Relaxed surfaces of HgZnBe2Te4 (I-4)

Miller indices refer to the conventional cell with roughly a = 5.9 Å, c = 11.9 Å. A slab's termination, or an adsorbate's site, needn't be the most stable one. Unless it was free, the lattice is the bulk crystal's, which may come from another functional.

A (110) slab (6 Be, 3 Hg, 12 Te and 3 Zn atoms), relaxed in r2SCAN with the first 8 atoms held:
24
Lattice="7.2777 0 0 -2.287 6.909 0 0 0 25.2451" pbc="T T F"
Te 3.674 2.464 11.391
Be 3.639 0 11.61
Zn -1.144 3.454 11.61
Te -0.976 6.102 11.828
Te 2.626 6.258 13.627
Be 0 0 13.74
Hg 2.495 3.454 13.74
Te -0.125 2.449 13.854
Te -1.106 5.908 6.926
Te 3.689 2.767 7.364
Zn 3.285 0.225 7.851
Be 5.851 3.733 7.87
Te 0.138 2.757 9.391
Be 2.512 3.447 9.415
Hg -2.189 6.823 9.36
Te 2.424 5.901 9.643
Te -1.084 5.911 15.625
Be -1.127 3.461 15.906
Zn 1.379 6.865 15.921
Te 3.816 2.625 16.111
Be 2.197 3.726 17.441
Hg 6.922 0.269 17.552
Te 0.031 2.943 18.008
Te 2.283 5.944 18.235

A (100) slab (8 Be, 4 Hg, 16 Te and 4 Zn atoms), relaxed in r2SCAN:
32
Lattice="6.0266 0 0 0 11.799 0 0 0 26.1649" pbc="T T F"
Te 5.036 10.838 7.259
Te 1.074 0.992 7.438
Hg 1.522 7.247 7.643
Be 3.104 11.731 8.651
Zn 5.931 9.034 8.986
Be 0.208 2.426 9.186
Te 4.233 1.56 10.024
Te 1.323 4.366 9.956
Te 4.461 7.258 10.126
Te 1.929 10.191 10.125
Be 5.985 5.822 11.433
Be 3.157 8.684 11.615
Hg 0.023 11.751 11.609
Zn 2.816 3.065 11.685
Te 1.442 7.363 12.777
Te 4.723 4.322 12.976
Te 4.317 10.222 13.189
Te 1.571 1.463 13.388
Be 5.883 2.785 14.55
Zn 0.197 8.964 14.48
Hg 2.99 5.852 14.556
Be 3.055 11.722 14.732
Te 4.579 1.359 16.039
Te 1.084 4.292 16.04
Te 4.807 7.46 16.14
Te 1.69 10.266 16.209
Be 2.806 8.325 16.979
Zn 3.109 3.134 17.179
Be 5.936 5.831 17.514
Hg 1.491 1.347 18.521
Te 1.94 6.891 18.727
Te 4.004 4.938 18.906

A (102) slab (10 Be, 5 Hg, 20 Te and 5 Zn atoms), relaxed in r2SCAN with the first 8 atoms held:
40
Lattice="6.0266 0 0 0 16.8671 0 0 0 23.0195" pbc="T T F"
Te 4.446 14.879 11.346
Te 4.754 2.029 11.372
Be 0 4.127 11.467
Zn 0 8.344 11.467
Te 4.286 10.357 11.475
Hg 0 12.56 11.467
Be 0 16.777 11.467
Te 4.594 6.11 11.674
Te 4.786 6.351 6.935
Te 4.318 2.433 7.005
Te 4.218 14.604 7.14
Te 4.375 10.329 7.304
Hg 5.577 0.083 7.683
Be 5.612 4.285 7.769
Be 5.652 8.39 7.797
Zn 5.608 12.538 7.844
Hg 3.136 6.276 9.221
Zn 3.044 2.06 9.299
Te 1.456 8.56 9.283
Be 3.011 10.478 9.331
Te 1.755 12.596 9.261
Be 3.053 14.704 9.281
Te 1.313 4.105 9.401
Te 1.607 16.7 9.537
Te 1.475 4.255 13.443
Te 1.754 8.315 13.502
Te 1.317 16.661 13.532
Be 3.024 6.194 13.625
Be 3.034 10.417 13.634
Zn 3.036 14.639 13.612
Hg 3.146 1.976 13.734
Te 1.588 12.419 13.768
Be 5.628 12.576 15.067
Zn 5.588 3.978 15.179
Hg 5.594 8.256 15.216
Be 5.644 16.651 15.175
Te 4.338 10.67 15.689
Te 4.113 6.008 15.808
Te 4.583 14.612 15.753
Te 4.669 1.745 16.098

A (001) slab (6 Be, 3 Hg, 12 Te and 3 Zn atoms), relaxed in r2SCAN with the first 14 atoms held:
24
Lattice="6.0266 0 0 0 6.0266 0 0 0 31.9585" pbc="T T F"
Te 4.594 1.272 11.494
Te 1.432 4.754 11.494
Be 0 0 13.03
Hg 3.013 3.013 13.03
Te 1.272 1.432 14.565
Te 4.754 4.594 14.565
Zn 3.013 0 15.979
Be 0 3.013 15.979
Te 4.446 1.741 17.394
Te 1.581 4.286 17.394
Hg 0 0 18.929
Be 3.013 3.013 18.929
Te 1.741 1.581 20.464
Te 4.286 4.446 20.464
Hg 0 0 8.16
Te 1.911 1.714 8.581
Te 4.115 4.313 8.581
Zn 0 3.013 10.043
Be 3.013 0 10.07
Be 3.013 0 21.889
Zn 0 3.013 21.905
Te 4.372 1.479 23.415
Te 1.655 4.547 23.415
Be 0 0 23.478
